Relaxed structures from a DFT study of these cases:
- tetrakis(dimethylamido)hafnium adsorbed on a full inhibitor layer of pyridine (bound by pyridine + H* → C5H6N*; 1.4 per nm²) on amorphous TiO2 with 4.1 OH per nm²
- the reaction O-H* + Hf(NMe2)4 → O-Hf(NMe2)3* + HNMe2 (Hf(NMe2)4 = tetrakis(dimethylamido)hafnium) at a full inhibitor layer of pyridine (bound by pyridine + H* → C5H6N*; 1.4 per nm²) on amorphous TiO2 with 4.1 OH per nm²
- the reaction [C5H5N]H* + Hf(NMe2)4 → [C5H5N]Hf(NMe2)3* + HNMe2 (Hf(NMe2)4 = tetrakis(dimethylamido)hafnium) at a full inhibitor layer of pyridine (bound by pyridine + H* → C5H6N*; 1.4 per nm²) on amorphous TiO2 with 4.1 OH per nm²
- tetrakis(dimethylamido)hafnium adsorbed on a full inhibitor layer of pyridine (bound by pyridine + H* → C5H6N*; 1.4 per nm²), less one molecule per cell, on amorphous TiO2 with 4.1 OH per nm²
- the reaction O-H* + Hf(NMe2)4 → O-Hf(NMe2)3* + HNMe2 (Hf(NMe2)4 = tetrakis(dimethylamido)hafnium) at a full inhibitor layer of pyridine (bound by pyridine + H* → C5H6N*; 1.4 per nm²), less one molecule per cell, on amorphous TiO2 with 4.1 OH per nm²
- the reaction [C5H5N]H* + Hf(NMe2)4 → [C5H5N]Hf(NMe2)3* + HNMe2 (Hf(NMe2)4 = tetrakis(dimethylamido)hafnium) at a full inhibitor layer of pyridine (bound by pyridine + H* → C5H6N*; 1.4 per nm²), less one molecule per cell, on amorphous TiO2 with 4.1 OH per nm²

They can include metastable forms and reference structures, such as a clean host or a free molecule. Learned potentials proposed many of the starting structures, and made any amorphous part.

A slab (C18H40HfN6O75Ti36), relaxed in r2SCAN+rVV10 with the first 47 atoms held:
176
Lattice="13 0 0 -6.5 11.2583 0 0 0 32.5" pbc="T T F"
O 7.145 3.862 6
O -3.152 5.491 6.403
O 4.19 3.112 6.476
O 3.922 0.177 6.751
Ti 8.773 4.061 6.781
O -2.293 8.465 6.923
O 9.6 2.466 7.042
Ti 5.65 3.967 7.07
Ti -2.344 6.75 7.476
Ti 3.905 1.723 7.724
O 5.365 5.664 7.66
Ti -2.189 10.043 7.885
O -0.652 6.258 7.987
Ti 9.406 1.253 8.396
O 8.118 4.448 8.43
O 4.618 8.38 8.356
O 4.009 11.092 8.418
O 5.609 2.754 8.466
O 7.615 0.843 8.588
O 2.293 1.978 8.579
O -0.467 9.516 8.633
O -3.709 9.711 8.83
Ti 5.281 6.845 9.042
O 4.681 0.531 9.054
O -3.212 6.684 9.059
O 7.301 7.459 9.077
O 1.489 4.777 9.332
O 6.505 10.214 9.358
Ti 4.756 9.804 9.48
Ti 6.247 1.338 9.596
Ti 8.244 5.801 9.605
Ti 0.101 5.889 9.558
Ti -5.105 9.102 9.731
O 9.809 2.031 9.945
O 3.756 6.204 9.909
Ti 1.299 1.832 10.098
Ti 0.307 9.35 10.187
O 2.165 9.78 10.227
O -0.526 1.768 10.281
O 6.402 5.481 10.282
O 0.693 7.411 10.531
Ti 2.87 4.807 10.566
O -1.097 5.112 10.661
O 4.293 3.589 10.766
O 5.373 8.192 10.752
O -0.17 11.157 10.923
O 1.778 0.325 10.963
O 6.795 2.553 11.101
Ti 10.979 1.45 11.217
O 8.905 5.063 11.165
O -1.39 8.998 11.247
O 1.796 3.091 11.319
O 4.394 10.742 11.271
Ti 5.822 4.227 11.42
O -4.362 8.841 11.442
Ti -2.449 4.986 11.85
Ti 2.67 10.172 11.952
O 1.977 5.458 12.114
O 8.795 0.776 12.168
O 10.673 3.101 12.153
Ti 1.543 7.273 12.278
O 3.137 8.137 12.328
Ti -2.787 8.626 12.348
O 4.692 5.569 12.358
Ti 5.049 7.498 12.353
O 0.943 9.381 12.421
O -2.459 6.797 12.546
Ti -0.689 10.435 12.649
Ti 2.149 0.04 12.697
Ti 7.512 1.909 12.77
O -2.653 10.662 12.78
O 6.793 6.974 12.977
O 11.764 1.227 13.155
Ti 1.785 3.439 13.175
O 6.328 3.855 13.302
O 6.358 0.729 13.54
O 2.075 1.646 13.467
O 5.403 8.918 13.535
O -5.623 10.321 13.59
O -2.258 4.785 13.821
O 0.665 6.957 13.827
Ti -1.567 3.01 13.93
O -1.205 9.026 13.859
Ti 5.429 10.803 13.947
O 0.177 3.554 13.983
Ti 7.255 8.331 14.025
O 3.405 10.453 13.976
O -3.835 8.208 14.083
O 3.191 3.935 14.244
Ti 4.702 4.916 14.157
O 8.397 2.654 14.25
Ti -2.965 6.495 14.427
O 4.236 6.632 14.627
Ti 7.46 4.219 14.991
O 8.499 5.679 15.027
Ti -0.183 7.991 15.007
H 7.173 0.622 15.131
O 0.989 9.351 15.416
O 10.726 2.609 15.584
O 5.82 4.704 15.611
O -1.712 7 15.589
Ti 2.604 10.161 15.566
O 5.791 11.114 15.595
O 6.631 8.033 15.717
O 7.861 0.572 15.824
H 2.117 1.855 15.754
H 4.594 1.686 15.853
C 2.614 0.956 16.076
Ti 4.874 7.562 16.062
H -5.711 11.197 16.137
C 3.986 0.846 16.157
Ti 9.135 1.975 16.21
H -0.274 4.293 16.329
H 11.013 0.172 16.417
O 3.595 8.826 16.352
N -4.666 11.163 16.366
O 7.939 3.413 16.635
H -0.878 10.798 16.649
C -1.957 10.909 16.596
O 10.038 0.26 16.652
O 0.691 7.309 16.839
C -4.155 9.996 16.789
H 1.579 7.69 16.896
H -4.874 9.204 16.949
C -2.792 9.851 16.94
H -0.198 1.903 17.007
C 0.268 3.98 17.214
H 0.736 6.378 17.274
H -4.126 7.287 17.252
H -2.396 8.899 17.269
H 5.611 2.793 17.369
C 0.322 2.649 17.598
H -1.989 5.99 17.642
O 4.846 6.583 17.571
H 5.395 5.781 17.719
H 4.214 3.781 17.787
N 0.87 4.949 17.906
C 5.105 3.283 18.2
H 7.476 6.927 18.26
C 8.569 6.954 18.253
H 7.134 1.212 18.416
N 9.096 2.034 18.378
H 8.432 0.013 18.48
N 9.125 5.657 18.547
C -2.428 5.668 18.594
C 1.029 2.321 18.749
C 8.132 1.011 18.819
H 11.1 2.543 18.761
Hf 8.071 3.963 18.765
N 6.008 4.217 18.842
H -2.037 4.671 18.825
H 10.759 0.811 18.86
H 4.748 2.508 18.903
C 1.552 4.633 19.008
H -4.102 7.711 18.985
H 1.087 1.29 19.082
C 10.36 1.808 19.076
H -2.056 6.345 19.38
C 1.654 3.329 19.469
H 2.033 5.455 19.527
H 4.518 5.447 19.7
H 8.076 0.993 19.911
C 5.378 4.836 20
H 10.216 1.908 20.159
H 2.218 3.115 20.368
H 6.083 5.487 20.52
H 5.023 4.082 20.72
N 8.29 3.725 20.813
H 6.655 2.414 21.013
H 9.917 5.029 21.075
C 7.458 2.853 21.611
C 9.297 4.34 21.649
H 8.029 2.024 22.064
H 9.963 3.593 22.115
H 6.987 3.399 22.444
H 8.84 4.909 22.474

A slab (C18H40HfN6O75Ti36), relaxed in r2SCAN+rVV10 with the first 47 atoms held:
176
Lattice="13 0 0 -6.5 11.2583 0 0 0 32.5" pbc="T T F"
O 7.145 3.862 6
O -3.152 5.491 6.403
O 4.19 3.112 6.476
O 3.922 0.177 6.751
Ti 8.773 4.061 6.781
O -2.293 8.465 6.923
O 9.6 2.466 7.042
Ti 5.65 3.967 7.07
Ti -2.344 6.75 7.476
Ti 3.905 1.723 7.724
O 5.365 5.664 7.66
Ti -2.189 10.043 7.885
O -0.652 6.258 7.987
Ti 9.406 1.253 8.396
O 8.118 4.448 8.43
O 4.618 8.38 8.356
O 4.009 11.092 8.418
O 5.609 2.754 8.466
O 7.615 0.843 8.588
O 2.293 1.978 8.579
O -0.467 9.516 8.633
O -3.709 9.711 8.83
Ti 5.281 6.845 9.042
O 4.681 0.531 9.054
O -3.212 6.684 9.059
O 7.301 7.459 9.077
O 1.489 4.777 9.332
O 6.505 10.214 9.358
Ti 4.756 9.804 9.48
Ti 6.247 1.338 9.596
Ti 8.244 5.801 9.605
Ti 0.101 5.889 9.558
Ti -5.105 9.102 9.731
O 9.809 2.031 9.945
O 3.756 6.204 9.909
Ti 1.299 1.832 10.098
Ti 0.307 9.35 10.187
O 2.165 9.78 10.227
O -0.526 1.768 10.281
O 6.402 5.481 10.282
O 0.693 7.411 10.531
Ti 2.87 4.807 10.566
O -1.097 5.112 10.661
O 4.293 3.589 10.766
O 5.373 8.192 10.752
O -0.17 11.157 10.923
O 1.778 0.325 10.963
O 6.797 2.557 11.095
Ti 10.978 1.453 11.219
O 8.9 5.074 11.17
O 1.806 3.067 11.344
O -1.392 9.011 11.262
O 4.398 10.741 11.275
Ti 5.822 4.228 11.422
O -4.359 8.837 11.438
Ti -2.451 4.996 11.849
Ti 2.673 10.173 11.951
O 10.654 3.111 12.145
O 1.975 5.449 12.118
O 8.797 0.776 12.156
Ti 1.543 7.271 12.283
O 3.137 8.127 12.326
O 4.694 5.569 12.361
Ti 5.061 7.496 12.357
Ti -2.8 8.629 12.359
O 0.944 9.378 12.422
O -2.454 6.806 12.548
Ti -0.685 10.421 12.646
Ti 2.142 0.05 12.696
Ti 7.517 1.91 12.759
O -2.668 10.671 12.799
O 6.8 6.972 12.994
O 11.765 1.249 13.135
Ti 1.791 3.45 13.187
O 6.33 3.85 13.302
O 6.359 0.73 13.532
O 5.404 8.904 13.543
O 2.094 1.641 13.561
O -5.615 10.32 13.573
O -2.257 4.792 13.817
O 0.664 6.963 13.837
Ti -1.573 3.014 13.914
O -1.2 9.041 13.878
Ti 5.413 10.801 13.915
O 0.174 3.574 13.952
Ti 7.255 8.335 14.047
O 3.385 10.441 13.955
O -3.83 8.212 14.086
O 8.406 2.652 14.233
Ti 4.71 4.925 14.163
O 3.198 3.939 14.253
Ti -2.963 6.5 14.434
O 4.239 6.634 14.634
Ti 7.469 4.213 14.987
O 8.512 5.671 15.039
Ti -0.184 7.994 15.022
H 7.206 0.6 15.09
H 2.804 1.301 15.077
O 1.006 9.334 15.436
H 5.086 1.207 15.535
O 5.713 11.092 15.547
O 10.731 2.611 15.569
O 5.834 4.715 15.609
O -1.714 7.006 15.598
Ti 2.62 10.151 15.563
O 6.644 8.034 15.733
N 3.131 0.625 15.801
O 7.866 0.56 15.811
C 4.441 0.508 16.048
H -5.325 11.201 16.015
Ti 4.888 7.563 16.071
Ti 9.15 1.962 16.197
H -0.043 4.36 16.162
C -4.289 11.052 16.316
H 11.016 0.161 16.39
O 3.608 8.821 16.361
O 10.038 0.253 16.648
H 0.143 1.916 16.618
O 7.926 3.381 16.621
O 0.671 7.31 16.876
H 1.564 7.682 16.926
C -1.606 10.763 16.88
H -0.541 10.661 17.044
C 0.427 3.994 17.067
C -3.886 10.039 17.157
C 0.553 2.636 17.319
H 5.593 2.739 17.272
H 0.71 6.386 17.32
H -4.095 7.333 17.301
C -2.532 9.883 17.432
H -4.635 9.367 17.546
H -2.024 5.964 17.628
O 4.857 6.571 17.571
H 4.195 3.712 17.73
H 5.389 5.754 17.685
N 0.874 4.927 17.911
C 5.088 3.202 18.12
H -2.196 9.062 18.056
H 7.466 6.945 18.239
C 8.558 6.956 18.272
N 9.173 2.054 18.351
H 8.534 0.029 18.498
H 7.223 1.221 18.518
C 1.166 2.241 18.501
H 11.214 2.534 18.539
N 9.086 5.643 18.531
C -2.466 5.625 18.572
H 1.27 1.188 18.74
Hf 8.061 3.933 18.744
H 10.836 0.836 18.837
H 4.733 2.405 18.8
N 5.987 4.118 18.795
H -2.091 4.615 18.775
C 8.249 1.025 18.855
C 10.48 1.861 18.982
C 1.469 4.545 19.043
H -4.129 7.673 19.053
C 1.633 3.21 19.38
H -2.078 6.272 19.377
H 4.466 5.322 19.636
H 1.826 5.338 19.69
H 8.259 1.011 19.949
C 5.327 4.718 19.947
H 10.414 2.068 20.058
H 2.122 2.942 20.308
H 6.015 5.37 20.489
H 4.965 3.953 20.651
N 8.263 3.696 20.796
H 6.655 2.352 20.991
H 9.869 5.025 21.065
C 7.433 2.823 21.596
C 9.247 4.339 21.64
H 8.014 2.019 22.08
H 9.912 3.609 22.132
H 6.93 3.377 22.405
H 8.768 4.918 22.447

A slab (C10H16N2O75Ti36), relaxed in r2SCAN+rVV10 with the first 47 atoms held:
139
Lattice="13 0 0 -6.5 11.2583 0 0 0 27.5" pbc="T T F"
O 7.145 3.862 6
O -3.152 5.491 6.403
O 4.19 3.112 6.476
O 3.922 0.177 6.751
Ti 8.773 4.061 6.781
O -2.293 8.465 6.923
O 9.6 2.466 7.042
Ti 5.65 3.967 7.069
Ti -2.344 6.75 7.476
Ti 3.905 1.723 7.724
O 5.365 5.664 7.66
Ti -2.189 10.043 7.885
O -0.652 6.258 7.987
Ti 9.406 1.253 8.396
O 8.118 4.448 8.43
O 4.618 8.38 8.356
O 4.009 11.092 8.418
O 5.609 2.754 8.466
O 7.615 0.843 8.588
O 2.293 1.978 8.579
O -0.467 9.516 8.633
O -3.709 9.711 8.83
Ti 5.281 6.845 9.042
O 4.681 0.531 9.054
O -3.212 6.684 9.059
O 7.301 7.459 9.077
O 1.489 4.777 9.332
O 6.505 10.214 9.357
Ti 4.756 9.804 9.48
Ti 6.247 1.338 9.596
Ti 8.244 5.801 9.605
Ti 0.101 5.889 9.558
Ti -5.105 9.102 9.731
O 9.809 2.031 9.945
O 3.756 6.204 9.909
Ti 1.299 1.832 10.098
Ti 0.307 9.35 10.187
O 2.165 9.78 10.227
O -0.526 1.768 10.281
O 6.402 5.481 10.282
O 0.693 7.411 10.531
Ti 2.87 4.807 10.566
O -1.097 5.112 10.661
O 4.293 3.589 10.766
O 5.373 8.192 10.752
O -0.17 11.157 10.923
O 1.778 0.325 10.963
O 6.779 2.574 11.086
Ti 10.99 1.44 11.213
O 8.905 5.062 11.164
O 1.796 3.086 11.326
O -1.386 8.996 11.289
O 4.389 10.73 11.275
Ti 5.805 4.261 11.443
O -4.391 8.787 11.436
Ti -2.448 4.978 11.848
Ti 2.676 10.129 11.956
O 10.702 3.096 12.14
O 1.996 5.459 12.118
O 8.784 0.74 12.156
Ti 1.535 7.27 12.276
Ti -2.842 8.605 12.346
O 4.69 5.587 12.383
Ti 5.067 7.513 12.365
O 3.14 8.135 12.353
O 0.948 9.366 12.422
O -2.454 6.792 12.548
Ti 2.145 0.078 12.718
Ti 7.466 1.836 12.677
Ti -0.725 10.379 12.662
O -2.695 10.605 12.794
O 6.804 6.998 12.973
O 11.839 1.225 13.115
Ti 1.853 3.454 13.186
O 6.331 3.904 13.333
O 6.288 0.728 13.491
O 2.172 1.669 13.513
O 5.41 8.933 13.551
O -5.615 10.353 13.611
O -2.232 4.781 13.814
O 0.597 6.938 13.781
Ti -1.464 3.016 13.887
O 0.275 3.589 14.004
Ti 7.274 8.37 14.011
O -1.129 9.087 13.97
O 3.383 10.466 14.039
Ti 5.394 10.82 13.98
O 8.389 2.625 14.139
O -3.817 8.208 14.066
Ti 4.758 4.936 14.197
O 3.242 3.993 14.27
Ti -2.975 6.464 14.424
O 4.338 6.658 14.693
H 7.101 0.458 14.997
Ti 7.468 4.172 15.044
O 8.475 5.647 15.023
Ti -0.169 7.928 15.052
O 10.794 2.499 15.431
O -1.774 7.01 15.6
O 1.123 9.124 15.578
O 5.719 11.107 15.622
O 7.81 0.461 15.672
O 5.835 4.595 15.707
O 6.731 8.077 15.721
Ti 2.624 10.128 15.655
Ti 9.079 1.941 15.806
H 1.605 1.904 15.97
Ti 4.97 7.637 16.096
C 2.277 1.105 16.248
H 4.083 2.241 16.231
H -5.837 11.072 16.178
C 3.641 1.266 16.395
N -4.786 11.159 16.411
O 3.786 8.946 16.451
O 8.174 3.262 16.557
C 4.415 0.154 16.707
H 10.841 0.313 16.672
C -4.063 10.07 16.716
H 5.492 0.248 16.802
O 9.866 0.383 16.792
O 0.516 6.917 16.772
H -4.615 9.142 16.792
C -2.697 10.174 16.876
H 1.429 7.04 17.049
H 0.139 6.006 17.09
H -2.129 9.283 17.108
H 5.342 5.685 17.323
O 4.938 6.543 17.538
H 1.316 3.704 17.59
N -0.49 4.683 17.627
H -2.363 5.524 17.714
C 0.272 3.615 17.873
C -1.783 4.641 17.959
C -0.223 2.465 18.465
H 0.429 1.62 18.645
C 10.642 3.538 18.572
C 11.436 2.429 18.828
H 9.589 3.549 18.819
H 11.014 1.546 19.291

A slab (C18H40HfN6O75Ti36), relaxed in r2SCAN+rVV10 with the first 47 atoms held:
176
Lattice="13 0 0 -6.5 11.2583 0 0 0 32.5" pbc="T T F"
O 7.145 3.862 6
O -3.152 5.491 6.403
O 4.19 3.112 6.476
O 3.922 0.177 6.751
Ti 8.773 4.061 6.781
O -2.293 8.465 6.923
O 9.6 2.466 7.042
Ti 5.65 3.967 7.07
Ti -2.344 6.75 7.476
Ti 3.905 1.723 7.724
O 5.365 5.664 7.66
Ti -2.189 10.043 7.885
O -0.652 6.258 7.987
Ti 9.406 1.253 8.396
O 8.118 4.448 8.43
O 4.618 8.38 8.356
O 4.009 11.092 8.418
O 5.609 2.754 8.466
O 7.615 0.843 8.588
O 2.293 1.978 8.579
O -0.467 9.516 8.633
O -3.709 9.711 8.83
Ti 5.281 6.845 9.042
O 4.681 0.531 9.054
O -3.212 6.684 9.059
O 7.301 7.459 9.077
O 1.489 4.777 9.332
O 6.505 10.214 9.358
Ti 4.756 9.804 9.48
Ti 6.247 1.338 9.596
Ti 8.244 5.801 9.605
Ti 0.101 5.889 9.558
Ti -5.105 9.102 9.731
O 9.809 2.031 9.945
O 3.756 6.204 9.909
Ti 1.299 1.832 10.098
Ti 0.307 9.35 10.187
O 2.165 9.78 10.227
O -0.526 1.768 10.281
O 6.402 5.481 10.282
O 0.693 7.411 10.531
Ti 2.87 4.807 10.566
O -1.097 5.112 10.661
O 4.293 3.589 10.766
O 5.373 8.192 10.752
O -0.17 11.157 10.923
O 1.778 0.325 10.963
O 6.779 2.593 11.083
Ti 10.988 1.418 11.2
O 8.896 5.056 11.16
O 1.806 3.069 11.337
O 4.405 10.716 11.266
O -4.442 8.754 11.437
O -1.351 8.984 11.358
Ti 5.794 4.279 11.459
Ti -2.449 4.948 11.828
Ti 2.694 10.091 11.962
O 8.814 0.711 12.144
O 10.68 3.071 12.131
O 1.98 5.469 12.106
Ti 1.518 7.263 12.311
Ti -2.889 8.577 12.292
O 4.69 5.611 12.401
Ti 5.09 7.528 12.377
O 3.146 8.131 12.375
O 0.955 9.387 12.429
O -2.438 6.784 12.5
Ti 7.499 1.815 12.635
Ti 2.183 0.092 12.722
Ti -0.708 10.396 12.677
O -2.683 10.532 12.818
O 6.83 6.987 12.979
O 11.89 1.227 13.062
Ti 1.87 3.414 13.195
O 6.277 0.766 13.44
O 6.323 3.957 13.371
O 5.492 8.951 13.532
O 2.233 1.645 13.581
O -5.549 10.366 13.627
O -2.181 4.774 13.771
O 0.567 7.019 13.807
Ti -1.445 3.001 13.858
Ti 5.448 10.844 13.942
O 0.276 3.59 13.981
O -3.731 8.215 14.035
Ti 7.333 8.367 13.996
O 3.486 10.462 14.012
O 8.395 2.614 14.092
O 3.263 4.036 14.175
Ti 4.759 4.999 14.234
O -0.927 9.35 14.261
Ti -2.908 6.45 14.378
O 4.374 6.705 14.729
H 7.146 0.311 14.995
Ti 7.494 4.167 14.998
O 8.542 5.603 14.957
Ti -0.12 8.042 15.151
O 10.784 2.517 15.401
O -1.668 6.929 15.522
H 2.714 0.034 15.605
O 7.911 0.332 15.598
O 1.475 8.886 15.639
O 5.744 11.25 15.572
H 6.07 2.004 15.694
H 4.355 2.416 15.699
O 6.863 8.065 15.708
Ti 2.807 10.078 15.667
Ti 9.079 1.897 15.75
O 5.914 4.708 15.772
H 1.599 5.624 16.02
H 1.633 3.248 16.205
Ti 5.114 7.623 16.165
H 4.915 0.869 16.346
C 5.146 1.942 16.287
H -6.071 11.049 16.312
O 8.189 3.217 16.51
O 4.088 9.076 16.506
C -3.974 10.683 16.479
H 10.897 0.391 16.64
H -1.986 9.944 16.73
O 9.925 0.426 16.8
H -1.486 4.836 16.75
N -5.232 10.659 16.928
C 2.164 5.69 16.967
H 2.724 6.625 16.958
C 2.197 3.349 17.146
N 3.024 4.541 17.148
C -2.993 9.952 17.121
H 2.804 2.455 17.291
O -0.243 8.025 17.294
H 8.778 5.182 17.513
H 7.779 6.642 17.494
N 5.273 2.526 17.603
O 5.125 6.641 17.615
H 0.642 8.206 17.631
H -0.605 7.167 17.736
H 11.269 2.616 17.834
C -1.358 4.72 17.82
H 1.424 5.753 17.782
Hf 4.969 4.578 17.875
H 1.45 3.383 17.957
C -5.585 9.96 18.012
C 8.234 5.888 18.134
H 6.914 1.333 18.254
C -3.333 9.223 18.251
H 6.359 9.973 18.255
C -1.495 3.484 18.435
C 5.879 1.595 18.528
N -1.042 5.827 18.501
H 5.316 0.647 18.566
H -2.577 8.628 18.749
C -4.642 9.246 18.719
H 8.953 6.361 18.816
N 7.197 5.161 18.881
H 8.197 3.337 19.084
H 5.893 2.009 19.538
H 6.755 5.833 19.502
H -4.939 8.685 19.594
H 3.507 2.728 19.723
C 7.81 4.128 19.725
C -1.304 3.395 19.806
C -0.847 5.734 19.82
N 4.512 4.56 19.909
H -1.406 2.443 20.314
H 8.64 4.535 20.32
H -0.567 6.651 20.329
C 3.632 3.543 20.439
H 7.053 3.715 20.39
H 5.156 6.502 20.399
C -0.973 4.543 20.515
H 2.627 3.943 20.668
C 4.658 5.639 20.852
H 3.676 6.008 21.2
H 4.023 3.107 21.376
H -0.797 4.516 21.583
H 5.219 5.348 21.759

A slab (C16H33HfN5O75Ti36), relaxed in r2SCAN+rVV10 with the first 47 atoms held:
166
Lattice="13 0 0 -6.5 11.2583 0 0 0 32.5" pbc="T T F"
O 7.145 3.862 6
O -3.152 5.491 6.403
O 4.19 3.112 6.476
O 3.922 0.177 6.751
Ti 8.773 4.061 6.781
O -2.293 8.465 6.923
O 9.6 2.466 7.042
Ti 5.65 3.967 7.07
Ti -2.344 6.75 7.476
Ti 3.905 1.723 7.724
O 5.365 5.664 7.66
Ti -2.189 10.043 7.885
O -0.652 6.258 7.987
Ti 9.406 1.253 8.396
O 8.118 4.448 8.43
O 4.618 8.38 8.356
O 4.009 11.092 8.418
O 5.609 2.754 8.466
O 7.615 0.843 8.588
O 2.293 1.978 8.579
O -0.467 9.516 8.633
O -3.709 9.711 8.83
Ti 5.281 6.845 9.042
O 4.681 0.531 9.054
O -3.212 6.684 9.059
O 7.301 7.459 9.077
O 1.489 4.777 9.332
O 6.505 10.214 9.358
Ti 4.756 9.804 9.48
Ti 6.247 1.338 9.596
Ti 8.244 5.801 9.605
Ti 0.101 5.889 9.558
Ti -5.105 9.102 9.731
O 9.809 2.031 9.945
O 3.756 6.204 9.909
Ti 1.299 1.832 10.098
Ti 0.307 9.35 10.187
O 2.165 9.78 10.227
O -0.526 1.768 10.281
O 6.402 5.481 10.282
O 0.693 7.411 10.531
Ti 2.87 4.807 10.566
O -1.097 5.112 10.661
O 4.293 3.589 10.766
O 5.373 8.192 10.752
O -0.17 11.157 10.923
O 1.778 0.325 10.963
O 6.787 2.586 11.079
Ti 10.989 1.42 11.201
O 8.896 5.056 11.16
O 1.799 3.074 11.342
O 4.397 10.72 11.263
Ti 5.804 4.266 11.444
O -4.441 8.739 11.438
O -1.351 8.983 11.351
Ti -2.451 4.951 11.83
Ti 2.69 10.095 11.968
O 10.678 3.072 12.132
O 1.973 5.465 12.111
O 8.807 0.717 12.158
Ti 1.512 7.264 12.316
Ti -2.881 8.575 12.292
O 4.669 5.59 12.371
Ti 5.082 7.52 12.369
O 3.138 8.126 12.372
O 0.953 9.385 12.43
O -2.433 6.779 12.51
Ti 7.497 1.827 12.648
Ti 2.189 0.116 12.729
Ti -0.713 10.399 12.676
O -2.685 10.54 12.803
O 6.819 6.974 12.942
O 11.876 1.229 13.071
Ti 1.855 3.443 13.206
O 6.327 3.948 13.347
O 6.276 0.773 13.445
O 5.49 8.953 13.506
O 2.244 1.68 13.571
O -5.547 10.38 13.614
O -2.216 4.764 13.781
O 0.586 7.011 13.83
Ti -1.464 2.995 13.866
Ti 7.34 8.371 13.937
Ti 5.448 10.842 13.948
O 0.261 3.587 13.987
O -3.73 8.213 14.029
O 3.48 10.451 14.008
O 8.389 2.631 14.117
Ti 4.745 4.982 14.18
O -0.948 9.331 14.233
O 3.216 4.08 14.257
Ti -2.928 6.443 14.388
O 4.396 6.682 14.703
H 7.143 0.346 14.981
Ti 7.488 4.159 15.004
O 8.506 5.612 14.99
Ti -0.124 8.047 15.151
O 10.764 2.512 15.411
O -1.679 6.929 15.511
O 7.906 0.362 15.588
O 6.88 8.058 15.634
O 1.452 8.92 15.633
O 5.725 11.239 15.577
Ti 2.805 10.087 15.67
Ti 9.06 1.915 15.792
O 5.832 4.581 15.752
H 5.312 1.301 15.864
H -3.913 10.766 15.907
H 3.948 2.425 15.984
Ti 5.138 7.633 16.117
O 8.155 3.248 16.53
O 4.067 9.059 16.5
H -6.199 10.888 16.505
H 10.882 0.404 16.647
C 4.593 1.76 16.564
H -1.167 4.774 16.743
O 9.911 0.429 16.816
H 1.591 5.515 16.784
C -4.235 10.185 16.76
H 3.959 0.938 16.939
H -2.409 9.119 17.069
N -5.498 10.362 17.156
O -0.229 7.968 17.273
H 1.585 3.14 17.364
C -3.426 9.267 17.402
H 2.812 6.587 17.506
O 5.225 6.599 17.506
N 5.237 2.449 17.657
C 2.218 5.689 17.676
H -0.639 7.137 17.743
H 0.63 8.174 17.655
H 11.23 2.634 17.85
Hf 5.102 4.519 17.809
C -1.348 4.728 17.812
H 6.732 0.963 17.858
N 3.059 4.542 17.961
C 2.217 3.391 18.233
C 6.964 9.655 18.159
H 5.913 9.831 18.349
C -1.693 3.538 18.437
C -3.964 8.515 18.437
C 5.995 1.519 18.459
H 2.826 2.522 18.482
N -1.214 5.875 18.483
H 1.532 5.887 18.516
H 7.797 5.219 18.572
C 7.717 8.717 18.83
H 5.34 0.762 18.928
H -3.363 7.753 18.918
H 1.534 3.593 19.075
H 6.529 2.044 19.252
N 6.077 4.573 19.599
C 7.475 4.921 19.579
H 7.258 8.122 19.608
C -1.931 3.547 19.803
C -1.429 5.876 19.803
H 8.121 4.079 19.88
H 10.785 2.636 20.316
H 7.705 5.761 20.259
H -1.293 6.828 20.309
C -1.8 4.74 20.502
H 4.567 3.892 20.869
C 5.618 4.186 20.906
H 6.189 3.332 21.308
H -1.975 4.792 21.569
H 5.712 5.005 21.636
